Relaxed structures: P63/mmc Ti2AlC(0001) on P4/nmm SrHBr(001)

15 cells of Ti2AlC(0001) on 7 of SrHBr(001), with [1-210] along [120]; the film is strained by +3.3% and −0.6% in the plane and −0.6% along its normal. The learned potential PET-MAD placed the film on the substrate, for up to three pairs of terminations. DFT then relaxed up to 6 Å on each side of the interface, with the rest of the substrate held and the rest of the film rigid, and the same atoms of each slab alone.

The interface (30 Al, 42 Br, 30 C, 42 H, 42 Sr and 60 Ti atoms), relaxed in r2SCAN+rVV10:
246
Lattice="4.2132 8.4264 0 -12.6396 4.2132 0 0 0 48" pbc="T T F"
Br -10.533 4.216 7.458
Br -6.32 4.216 7.458
Br -2.107 4.216 7.458
Br 2.106 4.216 7.458
Br -6.32 8.429 7.458
Br -2.107 8.429 7.458
Br 2.106 8.429 7.458
Sr -4.212 2.108 8.735
Sr 0.001 2.108 8.735
Sr -8.425 6.322 8.735
Sr -4.212 6.322 8.735
Sr 0.001 6.322 8.735
Sr -8.425 10.535 8.735
Sr -4.212 10.535 8.735
H 0.002 0.003 10.072
H -6.325 2.108 10.071
H -2.112 2.108 10.071
H -8.424 4.216 10.072
H -4.211 4.216 10.072
H 0.002 4.216 10.072
H -10.538 6.321 10.071
H -6.325 6.321 10.071
H -2.112 6.321 10.071
H 2.102 6.321 10.071
H -8.425 8.429 10.072
H -4.211 8.429 10.072
H 0.002 8.429 10.072
H -6.325 10.534 10.071
Sr -10.54 4.215 11.422
Sr -6.327 4.215 11.422
Sr -2.113 4.215 11.422
Sr 2.1 4.216 11.422
Sr -6.327 8.429 11.422
Sr -2.113 8.429 11.422
Sr 2.1 8.429 11.422
Br -4.213 2.107 12.598
Br 0 2.107 12.598
Br -8.426 6.32 12.598
Br -4.213 6.32 12.598
Br 0 6.32 12.598
Br -8.426 10.533 12.598
Br -4.213 10.533 12.598
Br -10.533 4.213 14.794
Br -6.32 4.213 14.794
Br -2.107 4.213 14.794
Br 2.107 4.213 14.794
Br -6.32 8.426 14.794
Br -2.107 8.426 14.794
Br 2.107 8.426 14.794
Sr -4.213 2.107 15.956
Sr 0 2.107 15.956
Sr -8.426 6.32 15.956
Sr -4.213 6.32 15.956
Sr 0 6.32 15.956
Sr -8.426 10.533 15.956
Sr -4.213 10.533 15.956
H 0 0 17.318
H -6.32 2.107 17.318
H -2.107 2.107 17.318
H -8.426 4.213 17.318
H -4.213 4.213 17.318
H 0 4.213 17.318
H -10.533 6.32 17.318
H -6.32 6.32 17.318
H -2.107 6.32 17.318
H 2.107 6.32 17.318
H -8.426 8.426 17.318
H -4.213 8.426 17.318
H 0 8.426 17.318
H -6.32 10.533 17.318
Sr -10.533 4.213 18.679
Sr -6.32 4.213 18.679
Sr -2.107 4.213 18.679
Sr 2.107 4.213 18.679
Sr -6.32 8.426 18.679
Sr -2.107 8.426 18.679
Sr 2.107 8.426 18.679
Br -4.213 2.107 19.841
Br 0 2.107 19.841
Br -8.426 6.32 19.841
Br -4.213 6.32 19.841
Br 0 6.32 19.841
Br -8.426 10.533 19.841
Br -4.213 10.533 19.841
Br -10.533 4.213 22.038
Br -6.32 4.213 22.038
Br -2.107 4.213 22.038
Br 2.107 4.213 22.038
Br -6.32 8.426 22.038
Br -2.107 8.426 22.038
Br 2.107 8.426 22.038
Sr -4.187 2.152 23.137
Sr -8.468 10.497 23.117
Sr 0.014 2.113 23.172
Sr -8.42 6.304 23.191
Sr -4.207 6.342 23.213
Sr -0.004 6.313 23.162
Sr -4.195 10.525 23.248
H -6.181 2.159 24.509
H -2.082 2.167 24.531
H -8.425 4.263 24.505
H 2.077 6.288 24.543
H -4.195 8.381 24.515
H 0.018 8.443 24.477
H 4.174 8.385 24.467
H -6.46 10.459 24.485
H 0.013 4.218 24.621
H -4.163 4.282 24.637
H -10.53 6.278 24.572
H -2.051 6.351 24.625
H -8.465 8.39 24.648
H -6.334 6.338 24.681
Sr 2.077 8.47 25.741
Sr -10.614 4.044 25.761
Sr -1.988 8.541 25.846
Sr -6.367 8.487 25.95
Sr -6.261 4.21 25.958
Sr -2.056 4.264 25.972
Sr -10.545 8.356 25.954
Br -4.177 10.533 26.623
Br 0.053 1.837 27.072
Br -4.009 2.042 27.117
Br 0.161 6.478 27.244
Br -8.814 10.744 27.221
Br -4.078 6.817 27.306
Br -8.714 5.756 27.376
Ti 2.095 5.724 29.346
Ti 0.385 8.341 29.328
Ti 3.508 8.589 29.345
Ti -4.384 10.532 29.331
Ti -5.517 2.407 29.374
Ti -2.394 2.724 29.369
Ti 0.713 3.023 29.384
Ti -10.233 4.628 29.414
Ti -7.111 4.925 29.432
Ti -4.099 5.204 29.421
Ti -1.036 5.432 29.413
Ti -8.824 7.486 29.38
Ti -5.755 7.733 29.431
Ti -2.706 8.021 29.423
Ti -7.373 10.251 29.372
C -0.801 1.944 30.436
C -10.338 6.441 30.445
C -1.085 7.268 30.444
C 2.008 7.552 30.4
C -7.54 12.044 30.448
C -3.897 1.664 30.458
C -8.648 3.896 30.46
C -5.563 4.167 30.538
C -2.503 4.446 30.532
C 0.601 4.756 30.484
C -7.248 6.711 30.493
C -4.17 6.979 30.542
C -8.926 9.256 30.451
C -5.833 9.51 30.508
C -2.775 9.797 30.473
Ti -2.287 0.899 31.587
Ti -7.078 3.139 31.644
Ti -0.882 3.697 31.646
Ti -11.845 5.402 31.608
Ti -8.753 5.687 31.635
Ti 0.525 6.537 31.6
Ti -10.428 8.219 31.628
Ti -7.354 8.501 31.649
Ti -1.167 9.046 31.629
Ti -9.038 11.022 31.596
Ti -5.945 11.299 31.636
Ti -3.982 3.417 31.652
Ti -5.668 5.954 31.673
Ti -2.562 6.232 31.654
Ti -4.257 8.784 31.66
Al -5.443 2.408 33.885
Al -2.353 2.689 33.885
Al 0.736 2.97 33.885
Al -10.218 4.655 33.885
Al -7.128 4.936 33.885
Al -4.039 5.217 33.885
Al -0.949 5.498 33.885
Al 2.141 5.778 33.885
Al -8.814 7.464 33.885
Al -5.724 7.745 33.885
Al -2.634 8.025 33.885
Al 0.455 8.306 33.885
Al 3.545 8.587 33.885
Al -7.409 10.273 33.885
Al -4.32 10.553 33.885
Ti -2.272 0.906 36.121
Ti -7.046 3.153 36.121
Ti -3.957 3.434 36.121
Ti -0.867 3.715 36.121
Ti -11.822 5.4 36.121
Ti -8.732 5.681 36.121
Ti -5.642 5.962 36.121
Ti -2.552 6.243 36.121
Ti 0.537 6.524 36.121
Ti -10.417 8.209 36.121
Ti -7.327 8.49 36.121
Ti -4.238 8.771 36.121
Ti -1.148 9.052 36.121
Ti -9.013 11.018 36.121
Ti -5.923 11.299 36.121
C -3.865 1.656 37.258
C -0.775 1.937 37.258
C -8.639 3.903 37.258
C -5.55 4.184 37.258
C -2.46 4.465 37.258
C 0.63 4.746 37.258
C -10.325 6.431 37.258
C -7.235 6.712 37.258
C -4.145 6.993 37.258
C -1.056 7.274 37.258
C 2.034 7.555 37.258
C -8.92 9.24 37.258
C -5.831 9.521 37.258
C -2.741 9.802 37.258
C -7.516 12.049 37.258
Ti -5.46 2.405 38.41
Ti -2.37 2.686 38.41
Ti 0.72 2.967 38.41
Ti -10.235 4.652 38.41
Ti -7.145 4.933 38.41
Ti -4.055 5.214 38.41
Ti -0.966 5.495 38.41
Ti 2.124 5.776 38.41
Ti -8.83 7.461 38.41
Ti -5.741 7.742 38.41
Ti -2.651 8.023 38.41
Ti 0.439 8.303 38.41
Ti 3.528 8.584 38.41
Ti -7.426 10.27 38.41
Ti -4.336 10.55 38.41
Al -2.289 0.902 40.629
Al -7.064 3.149 40.629
Al -3.974 3.429 40.629
Al -0.885 3.71 40.629
Al -11.839 5.396 40.629
Al -8.749 5.677 40.629
Al -5.66 5.957 40.629
Al -2.57 6.238 40.629
Al 0.52 6.519 40.629
Al -10.435 8.204 40.629
Al -7.345 8.485 40.629
Al -4.255 8.766 40.629
Al -1.166 9.047 40.629
Al -9.03 11.013 40.629
Al -5.941 11.294 40.629

The strained slab of P63/mmc Ti2AlC(0001) alone (30 Al, 30 C and 60 Ti atoms), relaxed in r2SCAN+rVV10:
120
Lattice="4.2132 8.4264 0 -12.6396 4.2132 0 0 0 25.6" pbc="T T F"
Ti -5.487 2.406 7.164
Ti -2.398 2.687 7.164
Ti 0.692 2.968 7.164
Ti -10.262 4.653 7.164
Ti -7.173 4.934 7.164
Ti -4.083 5.215 7.164
Ti -0.993 5.496 7.164
Ti 2.096 5.777 7.164
Ti -8.858 7.462 7.164
Ti -5.768 7.743 7.164
Ti -2.679 8.024 7.164
Ti 0.411 8.305 7.164
Ti 3.501 8.586 7.164
Ti -7.453 10.271 7.164
Ti -4.364 10.552 7.164
C -3.89 1.656 8.263
C -0.8 1.937 8.263
C -8.665 3.904 8.264
C -5.575 4.184 8.264
C -2.485 4.465 8.264
C 0.604 4.746 8.264
C -10.35 6.431 8.263
C -7.26 6.712 8.263
C -4.17 6.993 8.263
C -1.081 7.274 8.263
C 2.009 7.555 8.263
C -8.946 9.24 8.264
C -5.856 9.521 8.264
C -2.766 9.802 8.263
C -7.541 12.049 8.264
Ti -2.298 0.906 9.431
Ti -7.073 3.153 9.431
Ti -3.983 3.434 9.431
Ti -0.893 3.715 9.431
Ti -11.848 5.401 9.431
Ti -8.758 5.681 9.431
Ti -5.668 5.962 9.431
Ti -2.579 6.243 9.431
Ti 0.511 6.524 9.431
Ti -10.443 8.209 9.431
Ti -7.354 8.49 9.431
Ti -4.264 8.771 9.431
Ti -1.174 9.052 9.431
Ti -9.039 11.018 9.431
Ti -5.949 11.299 9.431
Al -5.448 2.412 11.683
Al -2.358 2.692 11.683
Al 0.731 2.973 11.683
Al -10.223 4.659 11.683
Al -7.133 4.939 11.683
Al -4.044 5.22 11.683
Al -0.954 5.501 11.683
Al 2.136 5.782 11.683
Al -8.819 7.468 11.683
Al -5.729 7.748 11.683
Al -2.639 8.029 11.683
Al 0.45 8.31 11.683
Al 3.54 8.591 11.683
Al -7.414 10.276 11.683
Al -4.324 10.557 11.683
Ti -2.276 0.91 13.919
Ti -7.051 3.157 13.919
Ti -3.962 3.438 13.919
Ti -0.872 3.719 13.919
Ti -11.826 5.404 13.919
Ti -8.737 5.685 13.919
Ti -5.647 5.966 13.919
Ti -2.557 6.247 13.919
Ti 0.533 6.527 13.919
Ti -10.422 8.213 13.919
Ti -7.332 8.494 13.919
Ti -4.242 8.774 13.919
Ti -1.153 9.055 13.919
Ti -9.018 11.021 13.919
Ti -5.928 11.302 13.919
C -3.869 1.66 15.056
C -0.78 1.941 15.056
C -8.644 3.907 15.056
C -5.555 4.188 15.056
C -2.465 4.469 15.056
C 0.625 4.75 15.056
C -10.33 6.435 15.056
C -7.24 6.716 15.056
C -4.15 6.997 15.056
C -1.061 7.277 15.056
C 2.029 7.558 15.056
C -8.925 9.244 15.056
C -5.835 9.524 15.056
C -2.746 9.805 15.056
C -7.521 12.053 15.056
Ti -5.465 2.409 16.207
Ti -2.375 2.69 16.207
Ti 0.715 2.97 16.207
Ti -10.239 4.656 16.207
Ti -7.15 4.937 16.207
Ti -4.06 5.218 16.207
Ti -0.97 5.498 16.207
Ti 2.119 5.779 16.207
Ti -8.835 7.465 16.207
Ti -5.745 7.746 16.207
Ti -2.656 8.026 16.207
Ti 0.434 8.307 16.207
Ti 3.524 8.588 16.207
Ti -7.431 10.273 16.207
Ti -4.341 10.554 16.207
Al -2.294 0.905 18.426
Al -7.069 3.152 18.426
Al -3.979 3.433 18.426
Al -0.89 3.714 18.426
Al -11.844 5.399 18.426
Al -8.754 5.68 18.426
Al -5.665 5.961 18.426
Al -2.575 6.242 18.426
Al 0.515 6.523 18.426
Al -10.439 8.208 18.426
Al -7.35 8.489 18.426
Al -4.26 8.77 18.426
Al -1.17 9.051 18.426
Al -9.035 11.017 18.426
Al -5.945 11.298 18.426

The interface (30 Al, 42 Br, 30 C, 42 H, 42 Sr and 60 Ti atoms), relaxed in r2SCAN+rVV10:
246
Lattice="4.2132 8.4264 0 -12.6396 4.2132 0 0 0 48" pbc="T T F"
Br -10.533 4.216 7.184
Br -6.32 4.216 7.184
Br -2.107 4.216 7.184
Br 2.106 4.216 7.184
Br -6.32 8.429 7.184
Br -2.107 8.429 7.184
Br 2.106 8.429 7.184
Sr -4.212 2.108 8.461
Sr 0.001 2.108 8.461
Sr -8.425 6.322 8.461
Sr -4.212 6.322 8.461
Sr 0.001 6.322 8.461
Sr -8.425 10.535 8.461
Sr -4.212 10.535 8.461
H 0.002 0.003 9.798
H -6.325 2.108 9.797
H -2.112 2.108 9.797
H -8.424 4.216 9.798
H -4.211 4.216 9.798
H 0.002 4.216 9.798
H -10.538 6.321 9.797
H -6.325 6.321 9.797
H -2.112 6.321 9.797
H 2.102 6.321 9.797
H -8.425 8.429 9.798
H -4.211 8.429 9.798
H 0.002 8.429 9.798
H -6.325 10.534 9.797
Sr -10.54 4.215 11.148
Sr -6.327 4.215 11.148
Sr -2.113 4.215 11.148
Sr 2.1 4.216 11.148
Sr -6.327 8.429 11.148
Sr -2.113 8.429 11.148
Sr 2.1 8.429 11.148
Br -4.213 2.107 12.324
Br 0 2.107 12.324
Br -8.426 6.32 12.324
Br -4.213 6.32 12.324
Br 0 6.32 12.324
Br -8.426 10.533 12.324
Br -4.213 10.533 12.324
Br -10.533 4.213 14.52
Br -6.32 4.213 14.52
Br -2.107 4.213 14.52
Br 2.107 4.213 14.52
Br -6.32 8.426 14.52
Br -2.107 8.426 14.52
Br 2.107 8.426 14.52
Sr -4.213 2.107 15.682
Sr 0 2.107 15.682
Sr -8.426 6.32 15.682
Sr -4.213 6.32 15.682
Sr 0 6.32 15.682
Sr -8.426 10.533 15.682
Sr -4.213 10.533 15.682
H 0 0 17.044
H -6.32 2.107 17.044
H -2.107 2.107 17.044
H -8.426 4.213 17.044
H -4.213 4.213 17.044
H 0 4.213 17.044
H -10.533 6.32 17.044
H -6.32 6.32 17.044
H -2.107 6.32 17.044
H 2.107 6.32 17.044
H -8.426 8.426 17.044
H -4.213 8.426 17.044
H 0 8.426 17.044
H -6.32 10.533 17.044
Sr -10.533 4.213 18.405
Sr -6.32 4.213 18.405
Sr -2.107 4.213 18.405
Sr 2.107 4.213 18.405
Sr -6.32 8.426 18.405
Sr -2.107 8.426 18.405
Sr 2.107 8.426 18.405
Br -4.213 2.107 19.567
Br 0 2.107 19.567
Br -8.426 6.32 19.567
Br -4.213 6.32 19.567
Br 0 6.32 19.567
Br -8.426 10.533 19.567
Br -4.213 10.533 19.567
Br -10.533 4.213 21.763
Br -6.32 4.213 21.763
Br -2.107 4.213 21.763
Br 2.107 4.213 21.763
Br -6.32 8.426 21.763
Br -2.107 8.426 21.763
Br 2.107 8.426 21.763
Sr -4.213 2.11 22.878
Sr 0.001 2.109 22.897
Sr -8.423 6.322 22.866
Sr -4.214 6.318 22.868
Sr -0.006 6.317 22.889
Sr -8.428 10.531 22.888
Sr -4.21 10.535 22.894
H -6.309 2.112 24.193
H -2.121 2.117 24.2
H -12.636 4.213 24.178
H -8.419 4.235 24.203
H -4.21 4.225 24.224
H -0.005 4.215 24.207
H -10.506 6.325 24.21
H -6.315 6.32 24.207
H -2.13 6.313 24.216
H 2.099 6.311 24.191
H -8.428 8.412 24.209
H -4.213 8.41 24.199
H -0.007 8.429 24.189
H -6.316 10.533 24.191
Sr -10.53 4.214 25.505
Sr -6.316 4.216 25.522
Sr -2.107 4.213 25.541
Sr 2.105 4.216 25.526
Sr -6.318 8.429 25.51
Sr -2.108 8.428 25.512
Sr 2.103 8.424 25.489
Br -0.001 2.08 26.608
Br -0.002 6.33 26.644
Br -4.202 10.537 26.613
Br -8.432 10.555 26.614
Br -4.226 2.081 26.674
Br -8.393 6.326 26.729
Br -4.236 6.346 26.741
Al -1.458 1.613 29.906
Al -9.312 3.569 29.903
Al -6.2 3.88 29.898
Al -3.017 4.098 29.897
Al -0.017 4.358 29.895
Al -10.974 6.148 29.915
Al -7.879 6.388 29.88
Al -4.826 6.67 29.873
Al -1.698 7.066 29.909
Al 1.44 7.299 29.913
Al -9.648 8.867 29.898
Al -6.47 9.191 29.897
Al -3.352 9.459 29.893
Al -0.34 9.73 29.887
Al -8.108 11.71 29.9
Ti -6.127 2.081 32.075
Ti -3.039 2.353 32.078
Ti 0.051 2.632 32.081
Ti -10.9 4.332 32.097
Ti -7.815 4.604 32.075
Ti -4.715 4.884 32.059
Ti -1.626 5.18 32.074
Ti 1.453 5.457 32.078
Ti -9.494 7.128 32.082
Ti -6.408 7.413 32.078
Ti -3.322 7.695 32.08
Ti -0.218 7.978 32.088
Ti 2.875 8.261 32.096
Ti -8.097 9.937 32.062
Ti -5.002 10.222 32.068
C -7.718 2.829 33.231
C -4.63 3.112 33.229
C -1.542 3.393 33.234
C 1.551 3.673 33.237
C -9.404 5.354 33.243
C -6.313 5.633 33.228
C -3.223 5.918 33.227
C -0.135 6.202 33.237
C 2.954 6.478 33.234
C -7.999 8.164 33.233
C -4.914 8.445 33.234
C -1.822 8.727 33.241
C 1.274 9.008 33.247
C -6.596 10.971 33.232
C 0.148 0.863 33.25
Ti -1.451 1.616 34.366
Ti -9.313 3.574 34.362
Ti -6.223 3.86 34.356
Ti -3.136 4.142 34.355
Ti -0.047 4.421 34.359
Ti -10.999 6.109 34.367
Ti -7.907 6.385 34.361
Ti -4.821 6.663 34.356
Ti -1.732 6.949 34.361
Ti 1.361 7.229 34.366
Ti -9.595 8.914 34.359
Ti -6.507 9.195 34.357
Ti -3.419 9.477 34.358
Ti -0.329 9.759 34.362
Ti -8.189 11.717 34.365
Al -6.157 2.075 36.627
Al -3.067 2.355 36.627
Al 0.022 2.636 36.627
Al -10.932 4.322 36.627
Al -7.843 4.602 36.627
Al -4.753 4.883 36.627
Al -1.663 5.164 36.627
Al 1.427 5.445 36.627
Al -9.528 7.13 36.627
Al -6.438 7.411 36.627
Al -3.348 7.692 36.627
Al -0.259 7.973 36.627
Al 2.831 8.254 36.627
Al -8.123 9.939 36.627
Al -5.034 10.22 36.627
Ti -1.46 1.607 38.874
Ti -9.325 3.574 38.874
Ti -6.235 3.854 38.874
Ti -3.146 4.135 38.874
Ti -0.056 4.416 38.874
Ti -11.01 6.101 38.874
Ti -7.921 6.382 38.874
Ti -4.831 6.663 38.874
Ti -1.741 6.944 38.874
Ti 1.348 7.225 38.874
Ti -9.606 8.91 38.874
Ti -6.516 9.191 38.874
Ti -3.427 9.472 38.874
Ti -0.337 9.753 38.874
Ti -8.202 11.719 38.874
C 0.135 0.858 40.016
C -7.73 2.824 40.016
C -4.64 3.105 40.016
C -1.551 3.386 40.016
C 1.539 3.667 40.016
C -9.415 5.352 40.016
C -6.326 5.633 40.016
C -3.236 5.914 40.016
C -0.146 6.195 40.016
C 2.943 6.476 40.016
C -8.011 8.161 40.016
C -4.921 8.442 40.016
C -1.832 8.723 40.016
C 1.258 9.004 40.016
C -6.607 10.97 40.016
Ti -6.138 2.076 41.137
Ti -3.048 2.357 41.137
Ti 0.042 2.637 41.137
Ti -10.912 4.323 41.137
Ti -7.823 4.604 41.137
Ti -4.733 4.885 41.137
Ti -1.643 5.165 41.137
Ti 1.446 5.446 41.137
Ti -9.508 7.132 41.137
Ti -6.418 7.412 41.137
Ti -3.329 7.693 41.137
Ti -0.239 7.974 41.137
Ti 2.851 8.255 41.137
Ti -8.104 9.94 41.137
Ti -5.014 10.221 41.137

The strained slab of P63/mmc Ti2AlC(0001) alone (30 Al, 30 C and 60 Ti atoms), relaxed in r2SCAN+rVV10:
120
Lattice="4.2132 8.4264 0 -12.6396 4.2132 0 0 0 25.6" pbc="T T F"
Al -1.415 1.613 7.17
Al -9.279 3.58 7.17
Al -6.19 3.861 7.17
Al -3.1 4.142 7.171
Al -0.01 4.423 7.17
Al -10.964 6.108 7.17
Al -7.875 6.389 7.171
Al -4.785 6.67 7.171
Al -1.695 6.951 7.17
Al 1.394 7.232 7.17
Al -9.56 8.917 7.171
Al -6.47 9.198 7.171
Al -3.381 9.479 7.17
Al -0.291 9.76 7.171
Al -8.156 11.725 7.171
Ti -6.116 2.079 9.371
Ti -3.026 2.36 9.371
Ti 0.063 2.641 9.371
Ti -10.891 4.326 9.371
Ti -7.801 4.607 9.371
Ti -4.712 4.888 9.371
Ti -1.622 5.169 9.371
Ti 1.468 5.45 9.371
Ti -9.487 7.136 9.371
Ti -6.397 7.416 9.371
Ti -3.307 7.697 9.371
Ti -0.217 7.978 9.371
Ti 2.872 8.259 9.371
Ti -8.082 9.944 9.371
Ti -4.992 10.225 9.371
C 0.155 0.864 10.526
C -7.71 2.83 10.527
C -4.62 3.111 10.527
C -1.53 3.392 10.527
C 1.56 3.672 10.526
C -9.395 5.358 10.527
C -6.305 5.639 10.527
C -3.215 5.919 10.526
C -0.126 6.2 10.527
C 2.964 6.481 10.527
C -7.99 8.166 10.527
C -4.901 8.447 10.527
C -1.811 8.728 10.527
C 1.279 9.009 10.527
C -6.586 10.975 10.527
Ti -1.44 1.613 11.65
Ti -9.305 3.579 11.65
Ti -3.126 4.141 11.65
Ti -0.036 4.422 11.65
Ti -10.99 6.107 11.65
Ti -4.811 6.669 11.65
Ti -1.721 6.95 11.65
Ti 1.368 7.231 11.65
Ti -9.586 8.916 11.65
Ti -3.407 9.477 11.65
Ti -0.317 9.758 11.65
Ti -6.215 3.86 11.65
Ti -7.901 6.388 11.65
Ti -6.496 9.197 11.65
Ti -8.182 11.725 11.65
Al -6.144 2.076 13.916
Al -3.054 2.357 13.916
Al 0.036 2.638 13.916
Al -10.918 4.324 13.916
Al -7.829 4.604 13.916
Al -4.739 4.885 13.916
Al -1.649 5.166 13.916
Al 1.44 5.447 13.916
Al -9.514 7.132 13.916
Al -6.424 7.413 13.916
Al -3.335 7.694 13.916
Al -0.245 7.975 13.916
Al 2.845 8.256 13.916
Al -8.11 9.941 13.916
Al -5.02 10.222 13.916
Ti -1.447 1.609 16.162
Ti -9.311 3.575 16.162
Ti -6.222 3.856 16.162
Ti -3.132 4.137 16.162
Ti -0.042 4.418 16.162
Ti -10.997 6.103 16.162
Ti -7.907 6.384 16.162
Ti -4.817 6.665 16.162
Ti -1.728 6.946 16.162
Ti 1.362 7.227 16.162
Ti -9.592 8.912 16.162
Ti -6.503 9.193 16.162
Ti -3.413 9.474 16.162
Ti -0.323 9.755 16.162
Ti -8.188 11.721 16.162
C 0.148 0.86 17.305
C -7.716 2.826 17.305
C -4.627 3.107 17.305
C -1.537 3.388 17.305
C 1.553 3.669 17.305
C -9.402 5.354 17.305
C -6.312 5.635 17.305
C -3.222 5.916 17.305
C -0.133 6.197 17.305
C 2.957 6.478 17.305
C -7.997 8.163 17.305
C -4.908 8.444 17.305
C -1.818 8.725 17.305
C 1.272 9.006 17.305
C -6.593 10.972 17.305
Ti -6.124 2.078 18.425
Ti -3.034 2.358 18.425
Ti 0.056 2.639 18.425
Ti -10.899 4.325 18.425
Ti -7.809 4.606 18.425
Ti -4.719 4.886 18.425
Ti -1.63 5.167 18.425
Ti 1.46 5.448 18.425
Ti -9.494 7.133 18.425
Ti -6.405 7.414 18.425
Ti -3.315 7.695 18.425
Ti -0.225 7.976 18.425
Ti 2.864 8.257 18.425
Ti -8.09 9.942 18.425
Ti -5 10.223 18.425
